Relaxed point defects in Hf4AlC2N (P63mc)

Each is one defect in a periodic cell, named by the atoms that it adds and removes. Nearby atoms may have rearranged, and its site needn't be the most stable one. Unless it was free, the lattice is the bulk crystal's, which may come from another functional.

One N vacancy (Al14C28Hf56N13), relaxed in r2SCAN:
111
Lattice="-8.1462 -2.8219 0 6.517 -5.6439 0 0 0 24.7264" pbc="T T T"
C -3.259 -5.644 0.033
C 0 -5.644 0.033
C 3.258 -5.644 0.035
C -4.888 -2.822 0.035
C -1.629 -2.822 0.035
C 1.629 -2.822 0.035
C 0 0 0.033
Hf -1.629 -6.585 1.299
Hf 1.629 -6.585 1.299
Hf -6.517 -3.763 1.3
Hf -3.258 -3.762 1.299
Hf 0 -3.763 1.3
Hf 3.259 -3.762 1.3
Hf -1.629 -0.94 1.299
N 0.001 -7.525 2.678
N -4.888 -4.703 2.679
N -1.63 -4.703 2.678
N 1.629 -4.703 2.679
N 4.887 -4.704 2.678
N -3.258 -1.881 2.68
N 0 -1.881 2.679
Hf -3.258 -5.645 3.893
Hf -0.001 -5.644 3.893
Hf 3.258 -5.643 3.895
Hf -8.146 -2.821 3.893
Hf -4.888 -2.822 3.895
Hf -1.629 -2.822 3.895
Hf 1.629 -2.822 3.895
Al -1.629 -6.585 6.141
Al 1.626 -6.584 6.139
Al -6.52 -3.763 6.14
Al -3.258 -3.765 6.139
Al 0.002 -3.765 6.14
Al 3.26 -3.76 6.14
Al -1.627 -0.939 6.139
Hf -3.261 -5.643 8.466
Hf 0.002 -5.642 8.466
Hf 3.259 -5.641 8.457
Hf -4.89 -2.823 8.457
Hf -1.627 -2.824 8.457
Hf 1.629 -2.822 8.451
Hf 0.001 -0.003 8.466
C -0.001 -7.526 9.648
C -4.882 -4.704 9.647
C -1.627 -4.704 9.648
C 1.626 -4.708 9.647
C 4.887 -4.701 9.648
C -3.258 -1.881 9.644
C -0.002 -1.876 9.647
Hf 1.64 -6.577 11.048
Hf -3.271 -3.757 11.048
Hf -1.628 -0.954 11.048
Hf -1.629 -6.585 11.075
Hf -6.52 -3.773 11.054
Hf 0.01 -3.76 11.054
Hf 3.251 -3.755 11.054
C -1.628 -8.458 12.403
C -3.252 -5.649 12.403
C -0.007 -5.647 12.403
C 3.268 -5.635 12.39
C -4.9 -2.818 12.39
C -1.626 -2.835 12.39
C 1.629 -2.822 12.388
Hf 0.05 -7.553 13.629
Hf 4.839 -4.733 13.629
Hf -1.63 -4.646 13.629
Hf -4.883 -4.714 13.66
Hf 1.617 -4.701 13.66
Hf -3.258 -1.881 13.658
Hf 0.007 -1.872 13.66
N 1.658 -6.576 15.035
N -6.514 -3.781 15.033
N 0.014 -3.751 15.033
N 3.241 -3.756 15.033
N -3.28 -3.742 15.035
N -1.637 -0.969 15.035
Hf 3.282 -5.624 16.236
Hf -1.624 -2.852 16.236
Hf -4.916 -2.812 16.236
Hf -3.275 -5.631 16.269
Hf 0.02 -5.636 16.269
Hf 1.629 -2.822 16.266
Hf -0.003 -0.021 16.269
Al 0.013 -7.531 18.516
Al -4.86 -4.699 18.501
Al -1.631 -4.689 18.516
Al 1.619 -4.73 18.501
Al 4.877 -4.711 18.516
Al -3.258 -1.881 18.497
Al -0.018 -1.86 18.501
Hf -3.258 -5.642 20.825
Hf 0.001 -5.645 20.825
Hf 3.258 -5.644 20.833
Hf -4.888 -2.822 20.833
Hf -1.629 -2.822 20.833
Hf 1.629 -2.822 20.82
Hf -0.002 0 20.825
C -1.629 -6.585 22.014
C 1.628 -6.585 22.021
C -6.517 -3.765 22.016
C -3.258 -3.763 22.021
C 0.002 -3.761 22.016
C 3.257 -3.762 22.016
C -1.629 -0.94 22.021
Hf 0 -7.525 23.429
Hf -4.888 -4.703 23.428
Hf -1.629 -4.703 23.429
Hf 1.629 -4.703 23.428
Hf 4.888 -4.703 23.429
Hf -3.258 -1.881 23.43
Hf 0 -1.882 23.428
